Relaxed structures: amorphous Si70B21Al9 oxynitride with 70% N

A learned potential made each cell by melting and quenching, and DFT then relaxed it at 0 K.

A cell of the glass, with its volume free (Al4B9N41O18Si30), relaxed in r2SCAN+rVV10:
102
Lattice="10.5553 0 0 0 10.5553 0 0 0 10.5553" pbc="T T T"
N 3.937 10.461 0.051
N 7.668 2.585 0.253
N 2.366 8.026 0.532
Si 10.177 0.144 0.61
Si 7.868 4.332 0.557
O 3.888 4.899 0.643
N 0.088 6.81 0.634
B 3.8 7.583 0.721
Si 2.453 9.848 0.704
Si 2.324 4.513 0.793
N 2.441 2.664 0.89
N 0.575 4.312 0.945
N 6.335 5.062 0.865
N 10.09 1.685 1.375
B 0.043 5.551 1.455
Si 0.824 2.746 1.587
N 9.893 9.421 1.672
Si 8.487 2.343 1.82
Al 0.777 8.209 1.835
N 4.375 7.162 1.932
N 8.486 4.028 2.093
Si 5.818 6.128 2.144
N 2.14 9.896 2.302
N 2.403 5.316 2.457
O 7.065 7.087 2.599
N 10.374 5.77 2.856
N 7.967 1.587 3.223
Si 3.559 6.279 3.225
N 0.862 3.107 3.304
Si 1.101 4.837 3.423
Si 9.814 9.398 3.401
Al 8.95 4.978 3.527
N 5.051 5.45 3.55
N 0.544 8.249 3.637
Si 1.702 0.06 3.718
N 0.014 0.261 4.106
N 2.575 1.481 4.068
O 8.455 8.751 4.083
Si 7.449 7.461 4.172
B 1.489 2.389 4.36
Al 9.416 1.651 4.513
O 5.362 1.219 4.56
Si 6.921 1.809 4.569
N 2.832 6.925 4.724
N 7.994 5.973 4.777
Si 5.279 4.451 4.886
Si 1.593 8.119 4.871
Si 3.927 1.863 5.02
O 3.98 3.483 5.017
N 6.669 3.495 4.975
O 6.099 7.976 5.02
N 9.331 3.725 5.1
N 1.317 4.996 5.124
O 2.363 9.68 5.112
N 8.058 1.138 5.675
O 0.97 2.479 5.672
Si 7.888 4.508 5.663
B 2.206 5.94 5.666
Si 0.236 3.95 5.966
O 5.36 5.365 6.258
N 0.738 8.029 6.35
Si 5.766 8.547 6.486
N 3.485 1.329 6.617
Si 3.005 10.23 6.636
O 4.295 9.224 6.7
Si 8.068 0.226 7.041
N 2.18 6.152 7.126
N 7.108 9.379 7.099
N 7.747 4.782 7.371
B 1.167 7.128 7.364
O 9.581 10.104 7.428
N 0.125 4.477 7.603
Si 6.22 5.589 7.612
Si 0.31 9.145 7.58
B 2.955 2.177 7.693
O 2.776 3.555 7.651
N 1.736 10.082 7.804
N 5.945 7.394 7.909
Si 1.814 4.799 8.149
O 7.401 1.08 8.282
Si 9.124 4.284 8.415
N 0.491 7.599 8.649
O 9.246 2.692 8.686
Si 7 8.69 8.654
N 2.604 1.53 8.94
B 1.774 0.369 8.999
N 5.258 5.455 9.014
B 5.092 6.925 9.111
O 8.234 8.069 9.412
Si 8.271 1.668 9.51
O 6.083 9.679 9.578
N 2.025 5.446 9.701
N 8.731 5.151 9.833
Al 9.36 6.877 9.854
O 9.007 0.317 10.038
Si 1.402 6.979 10.047
N 4.572 7.88 10.049
O 4.808 2.798 10.065
B 4.843 9.423 10.069
N 1.153 10.48 10.283
Si 3.513 1.8 10.387
Si 5.123 4.405 10.377

A cell of the glass, with its volume free (Al4B9N41O18Si30), relaxed in r2SCAN+rVV10:
102
Lattice="10.3516 0 0 0 10.3516 0 0 0 10.3516" pbc="T T T"
O 5.1 0.197 0.12
N 6.678 4.211 0.093
Si 8.641 8.436 0.093
N 8.678 6.68 0.202
O 9.343 0.885 0.313
B 8.393 1.794 0.409
Al 0.717 1.132 0.521
Si 10.275 6.188 0.498
N 3.671 2.587 0.589
B 5.455 4.786 0.62
O 2.428 4.994 0.89
O 3.659 7.424 0.894
Si 0.486 8.847 1.099
Si 4.699 1.342 1.184
N 0.991 2.797 1.199
N 1.104 7.223 1.206
N 8.535 2.807 1.475
Si 2.51 3.369 1.557
Si 2.6 6.562 1.739
N 9.221 8.663 1.74
O 10.006 5.164 1.809
N 1.282 10.181 1.792
Si 10.01 3.447 1.929
O 5.138 4.844 1.945
N 5.993 1.827 2.246
O 4.06 0.669 2.556
Si 7.415 2.593 2.756
O 2.794 3.529 3.146
B 5.256 1.061 3.217
B 9.852 5.255 3.319
Si 5.843 5.023 3.435
N 2.77 6.201 3.426
O 6.187 6.598 3.436
Si 9.197 8.205 3.383
Si 1.136 0.033 3.51
N 10.061 3.852 3.592
N 7.162 4.012 3.688
O 0.419 1.449 3.897
N 8.139 1.63 3.982
N 9.619 6.459 3.993
N 4.381 8.519 4.002
N 7.678 8.646 4.052
N 0.158 9.105 4.152
Si 3.074 4.653 4.301
Si 6.095 7.968 4.266
N 5.524 0.6 4.535
Si 9.649 2.428 4.49
Si 3.188 7.386 4.649
N 2.449 0.17 4.674
N 4.727 4.714 4.692
Si 4.082 10.008 4.822
Si 7.051 1.185 5.261
Si 7.601 3.77 5.421
N 1.756 7.472 5.713
O 9.099 3.117 5.837
Si 9.333 6.272 5.776
Si 0.493 8.677 5.816
Si 7.884 8.855 5.775
N 7.854 5.429 5.853
N 2.425 4.591 5.955
B 4.759 5.474 5.977
N 4.139 6.787 5.977
N 6.362 8.111 6.044
O 7.903 0.077 6.135
N 6.573 2.578 6.153
Si 2.049 0.835 6.275
N 9.279 7.971 6.273
O 1.144 2.239 6.447
O 4.021 9.489 6.416
N 3.485 1.775 6.745
Si 1.876 6.088 6.774
Si 4.864 8.172 6.822
N 0.966 9.921 6.931
Si 2.454 3.127 6.986
N 0.164 5.701 7.025
N 5.336 5.087 7.223
Al 5.252 1.916 7.32
Al 7.134 5.432 7.467
O 5.892 0.345 7.921
B 9.926 5.219 8.277
N 2.837 6.219 8.441
N 8.572 4.819 8.499
N 4.91 7.875 8.546
Si 4.827 5.978 8.568
N 2.671 3.516 8.726
Si 0.959 9.803 8.684
N 5.141 2.752 8.989
N 6.617 6.465 9.024
B 6.328 7.868 9.133
O 2.323 9.075 9.111
O 1.182 0.95 9.226
Si 6.396 0.238 9.431
Si 2.122 4.966 9.428
B 3.832 2.928 9.482
N 0.454 5.274 9.513
Al 3.316 7.849 9.567
B 6.372 2.896 9.746
N 7.133 8.95 9.675
Si 7.751 5.433 9.842
N 10.195 8.925 9.773
N 7.214 1.729 9.921
O 4.555 5.291 10.047

A cell of the glass, with its volume free (Al3B9N40O16Si29), relaxed in r2SCAN+rVV10:
97
Lattice="10.4092 0 0 0 10.4092 0 0 0 10.4092" pbc="T T T"
N 9.361 4.022 0.206
N 3.048 1.837 0.293
Si 10.35 2.778 0.326
O 3.211 8.674 0.254
Si 4.784 1.652 0.369
N 8.506 6.565 0.421
N 7.555 9.297 0.366
N 5.242 0.067 0.699
B 6.518 10.004 1.024
Si 8.531 8.103 1.245
Si 9.443 5.316 1.267
Si 2.197 5.796 1.382
O 10.086 8.634 1.371
Si 2.361 2.61 1.726
O 2.663 4.213 1.69
N 0.548 6.03 1.711
N 0.658 2.346 1.764
N 5.132 2.252 1.934
Si 2.996 8.592 1.879
B 0.221 9.604 2.175
N 1.692 9.717 2.257
N 3.012 6.992 2.381
O 6.736 10.35 2.429
Si 5.211 0.623 2.673
N 7.867 8.163 2.825
N 9.794 0.07 2.931
B 2.609 0.218 2.852
N 9.123 5.147 3.041
N 2.689 1.65 3.135
Si 10.194 1.708 3.103
O 8.748 2.421 3.093
N 3.877 9.779 3.12
B 6.879 7.404 3.337
Si 5.541 2.945 3.426
O 6.848 3.915 3.436
Si 0.102 6.106 3.416
Al 8.127 9.968 3.52
Si 8.397 3.838 3.821
N 5.879 6.792 3.877
N 4.614 4.175 4.082
O 10.089 7.61 4.063
N 5.528 1.409 4.226
O 1.421 5.574 4.161
Al 2.815 6.621 4.155
N 0.507 2.215 4.585
Si 2.202 1.968 4.765
Si 5.487 5.513 4.829
Si 3.524 9.47 5.035
B 3.664 4.292 5.093
N 7.737 0.194 5.226
N 2.769 8.008 5.388
N 8.645 3.579 5.537
N 2.683 0.54 5.562
N 2.798 3.34 5.647
N 3.87 5.715 5.561
Si 9.396 7.591 5.565
Si 6.034 0.591 5.685
O 9.65 6.064 5.883
O 7.756 7.849 5.928
Si 9.986 2.629 5.952
O 6.479 5.082 6.053
N 4.826 9.781 6.074
N 9.975 8.876 6.593
Si 8.8 10.285 6.567
Si 2.997 6.813 6.659
Si 7.653 4.258 6.832
Si 3.738 0.695 6.951
N 9.806 1.213 6.98
Si 2.151 4.168 7.019
N 1.662 5.777 6.997
N 5.25 1.515 7.075
N 0.635 3.338 7.211
B 7.443 8.306 7.203
Al 10.285 5.455 7.378
O 7.029 2.963 7.591
N 7.497 9.794 7.614
Si 0.755 1.714 7.915
B 5.934 2.297 8.025
N 8.547 5.025 8.033
N 2.47 1.135 8.161
O 3.272 4.141 8.234
N 3.797 7.035 8.178
Si 0.077 8.44 8.19
N 7.486 7.618 8.479
O 10.063 6.875 8.587
O 1.633 8.525 8.599
Si 3.805 5.486 9.08
Si 8.433 6.333 9.078
Si 7.933 9.163 9.139
O 9.587 9.36 9.186
Si 2.773 7.681 9.435
N 5.594 2.483 9.474
B 2.222 1.543 9.578
N 0.746 1.842 9.598
B 5.552 3.845 9.689
N 5.296 5.108 9.771
N 2.588 6.113 10.153

A cell of the glass, with its volume free (Al4B9N41O18Si30), relaxed in r2SCAN+rVV10:
102
Lattice="10.7622 0 0 0 10.7622 0 0 0 10.7622" pbc="T T T"
O 4.574 2.53 0.068
Si 9.884 9.172 0.074
B 5.67 10.333 0.147
Si 8.292 0.847 0.159
N 8.495 8.081 0.244
N 4.476 10.278 0.635
Si 0.703 2.831 0.922
N 2.248 3.526 0.91
O 1.784 7.806 0.937
B 7.555 8.182 1.347
Al 4.381 1.117 1.407
N 10.498 9.596 1.604
N 6.622 7.157 1.698
N 8.587 0.945 1.874
N 0.587 1.644 2.068
O 2.589 6.052 2.247
B 1.935 7.227 2.166
O 7.54 9.327 2.209
Si 10.193 0.395 2.31
Si 2.726 4.462 2.317
O 4.408 4.472 2.31
Si 7.461 0.068 2.814
N 5.806 0.635 2.894
N 3.655 1.871 2.895
Si 5.937 7.577 3.092
Si 10.721 8.913 3.141
N 1.281 7.798 3.292
Al 1.904 2.041 3.422
Si 5.204 4.83 3.623
N 1.912 3.87 3.688
Si 5.061 1.988 3.842
N 10.362 10.426 3.886
N 9.84 7.692 3.973
B 0.345 6.958 4.059
Si 4.945 10.316 4.139
N 5.359 6.365 4.174
N 5.637 8.791 4.244
O 7.804 0.178 4.379
N 5.806 3.491 4.371
O 3.332 10.06 4.401
O 0.557 5.85 4.761
N 1.686 1.313 5.089
Si 9.212 10.576 5.148
Si 1.431 4.551 5.211
B 9.173 7.799 5.221
N 4.848 0.97 5.264
Si 3.071 0.498 5.545
Si 5.26 7.575 5.519
N 8.815 9.052 5.88
N 9.661 1.196 6.03
N 8.984 6.507 5.963
O 3.832 7.842 6.138
Si 0.492 1.803 6.212
N 0.374 3.522 6.174
Si 6.281 3.57 6.156
N 2.655 5.194 6.225
B 7.595 6.204 6.256
N 6.715 7.376 6.356
N 7.015 2.145 6.492
N 6.97 5 6.768
Al 2.447 6.984 6.799
N 4.686 3.233 6.863
Si 4.999 1.529 7.046
N 0.685 7.883 6.968
N 3.436 0.652 7.199
Si 8.534 1.882 7.158
Si 7.813 8.449 7.177
Si 10.14 6.783 7.302
B 10.427 4.028 7.363
Si 3.637 4.466 7.415
O 0.923 1.325 7.715
O 4.624 5.721 7.834
N 0.13 5.318 7.932
O 6.721 9.425 7.888
N 9.334 3.242 8
O 8.305 0.618 8.187
Si 6.14 5.434 8.305
N 8.879 7.591 8.27
Si 2.215 0.631 8.393
N 5.625 1.148 8.576
Si 1.246 8.372 8.557
Si 6.871 0.05 8.69
N 2.324 7.014 8.707
O 1.913 9.846 8.695
N 2.731 4.161 8.929
Si 1.555 5.534 9.031
O 6.193 4.117 9.194
O 6.725 6.608 9.261
Al 6.07 2.521 9.74
Si 8.906 3.563 9.694
Si 8.28 6.882 9.729
O 2.47 1.548 9.76
N 0.227 8.253 9.932
N 8.967 5.308 10.132
Si 3.06 3.031 10.201
N 7.843 2.379 10.323
O 9.555 10.725 10.33
N 6.944 10.59 10.43
B 10.335 5.06 10.54
N 10.407 3.538 10.648
N 0.778 5.826 10.594
B 0.968 7.285 10.75

A cell of the glass, with its volume free (Al4B9N41O18Si30), relaxed in r2SCAN+rVV10:
102
Lattice="10.8687 0 0 0 10.8687 0 0 0 10.8687" pbc="T T T"
N 2.949 1.749 0.149
Si 1.245 2.037 0.14
Si 10.732 10.13 0.064
N 7.166 1.595 0.193
N 6.776 9.372 0.419
N 9.112 10.18 0.516
O 5.488 6.532 0.573
O 2.163 5.309 0.777
Si 8.306 8.647 0.837
N 3.488 8.594 0.895
Al 5.382 8.28 0.983
B 7.288 2.501 1.318
B 4.863 3.573 1.273
O 0.872 9.567 1.252
Si 0.824 6.3 1.355
N 1.134 2.636 1.799
N 6.008 3.035 1.888
Si 2.155 8.836 1.926
Al 3.064 1.825 2.017
N 8.481 2.777 2.041
Si 1.943 4.187 1.982
O 0.112 4.959 2.025
N 3.64 3.616 2.107
Al 10.259 3.249 2.333
N 8.463 7.911 2.313
N 1.584 7.277 2.527
N 5.628 8.279 2.871
N 2.96 9.615 3.193
Si 7.237 8.303 3.263
N 4.455 1.304 3.378
B 3.686 4.292 3.428
N 2.432 5.05 3.443
B 2.438 6.517 3.447
Si 5.666 2.672 3.538
B 8.413 2.676 3.501
Si 4.278 8.57 3.836
N 2.94 1.608 3.861
N 9.756 2.783 4.026
Si 3.45 10.835 4.211
N 7.187 2.489 4.303
N 4.742 3.949 4.286
N 3.446 7.158 4.307
O 7.61 8.794 4.736
N 10.559 9.198 5.006
N 4.595 9.809 4.997
Si 2.38 1.993 5.526
O 2.013 0.287 5.56
Si 10.274 2.434 5.581
N 1.071 3.033 5.641
Si 8.948 8.909 5.647
Si 3.028 6.745 5.922
Si 7.274 2.628 6.034
Si 4.55 3.978 6.01
N 1.303 6.622 5.969
Si 0.498 10.398 5.954
O 10.516 0.887 6.075
Si 0.229 7.899 6.161
N 3.858 2.361 6.345
Al 1.471 4.758 6.32
B 5.117 9.927 6.298
O 8.862 2.8 6.447
N 3.362 5.12 6.394
N 9.42 7.43 6.386
N 6.2 3.939 6.591
N 6.501 1.236 6.72
O 8.639 10.1 6.736
O 6.27 9.464 6.873
N 3.819 7.776 7.039
N 0.858 9.239 7.163
N 4.232 10.645 7.271
Si 4.848 1.366 7.361
Si 7.282 10.684 7.398
B 9.072 6.563 7.492
O 7.986 5.738 7.581
O 0.595 4.454 7.771
Si 6.795 4.719 8.017
Si 3.746 9.262 8.067
Si 4.473 6.952 8.388
O 9.999 6.59 8.511
B 1.045 9.249 8.604
N 5.531 5.664 8.736
O 2.79 3.342 8.847
N 7.431 0.353 9.005
N 5.064 1.924 8.961
O 7.292 3.458 8.98
Si 1.388 4.21 9.118
N 2.374 9.251 9.109
N 4.736 8.448 9.25
Si 6.751 1.945 9.432
N 10.791 9.137 9.512
N 3.27 6.466 9.763
Si 10.278 7.515 9.788
Si 3.856 2.683 9.883
O 0.565 3.198 10.111
B 1.894 5.807 10.147
Si 3.272 8.231 10.181
Si 4.843 5.571 10.351
O 0.392 0.747 10.622
N 0.723 6.781 10.62
O 8.919 7.551 10.638
Si 7.613 10.785 10.712
N 4.698 3.944 10.758

A cell of the glass, with its volume free (Al4B9N41O18Si30), relaxed in r2SCAN+rVV10:
102
Lattice="10.7041 0 0 0 10.7041 0 0 0 10.7041" pbc="T T T"
Si 7.01 3.187 0.252
N 6.386 4.739 0.387
N 3.502 4.95 0.378
Si 7.253 6.162 0.357
Si 1.832 10.124 0.409
N 9.576 0.969 0.497
B 4.569 9.303 0.526
N 8.853 5.991 0.754
N 3.449 10.077 0.784
N 0.275 4.764 0.942
N 6.116 7.218 1.211
Si 0.256 1.1 1.349
Al 2.041 4.638 1.443
Al 4.973 5.222 1.408
N 5.54 9.575 1.599
O 6.903 2.534 1.78
O 4.596 1.616 1.875
Si 10.061 5.825 1.942
Si 4.342 0.049 2.044
B 6.358 8.484 2.017
N 1.078 10.385 2.005
O 0.171 7.177 2.308
O 0.221 2.127 2.665
Si 5.58 2.587 2.738
N 2.264 3.358 2.792
N 4.96 4.145 2.947
O 2.922 5.77 2.922
N 7.128 8.518 3.208
B 1.029 2.975 3.372
O 1.918 8.477 3.408
O 9.615 5.412 3.455
Si 1.934 10.149 3.489
Si 3.409 4.269 3.633
N 3.662 10.525 3.586
O 8.786 0.294 3.842
Si 0.334 7.734 3.831
O 8.588 3.157 3.912
Al 2.86 7.106 4.081
B 8.146 7.973 4.095
Al 7.899 1.661 4.343
N 5.841 1.756 4.324
N 9.572 8.512 4.308
O 4.527 7.428 4.351
Si 5.965 8.121 4.518
Si 9.586 4.201 4.588
N 0.588 3.626 4.692
Si 9.859 10.226 4.735
Si 4.836 0.254 4.804
N 0.94 10.447 4.861
N 1.232 6.852 4.998
N 7.291 7.119 5.014
N 3.102 4.221 5.359
N 5.784 9.623 5.4
B 1.609 4.147 5.597
N 5.945 4.5 5.787
Si 7.241 5.646 5.911
O 3.81 0.698 5.956
Si 6.232 2.755 6.019
N 8.822 4.856 5.992
N 7.648 1.924 6.186
N 9.804 0.254 6.341
Si 4.384 4.266 6.649
Si 0.801 6.612 6.586
Si 0.729 10.654 6.645
B 6.487 9.384 6.691
N 1.191 4.806 6.89
O 9.992 6.997 6.958
Si 8.404 0.771 7.14
O 7.5 10.123 7.145
N 5.038 2.744 7.246
Si 3.402 0.162 7.416
O 0.753 9.198 7.395
Si 9.054 5.765 7.481
N 7.427 6.206 7.544
N 1.85 0.859 7.665
N 6.021 8.358 7.653
N 3.332 9.183 7.723
N 1.852 6.947 7.871
N 3.763 5.096 8.011
B 2.361 5.6 7.964
B 6.806 7.269 8.262
Si 0.465 4.177 8.387
Si 1.892 8.559 8.373
N 4.756 0.303 8.501
O 8.65 1.218 8.648
Si 4.826 9.222 8.554
Si 4.895 1.98 8.813
N 9.872 5.143 8.845
N 0.266 2.642 9.011
Si 1.744 1.745 9.19
O 1.771 4.839 9.21
N 3.31 2.6 9.299
Si 3.35 4.299 9.559
N 6.91 7.166 9.69
Si 9.457 1.916 9.874
O 6.054 2.343 9.893
O 1.597 8.958 9.951
N 4.823 8.507 10.094
N 8.603 3.349 10.368
Si 9.61 4.723 10.53
B 5.894 7.691 10.489
N 1.483 1 10.667
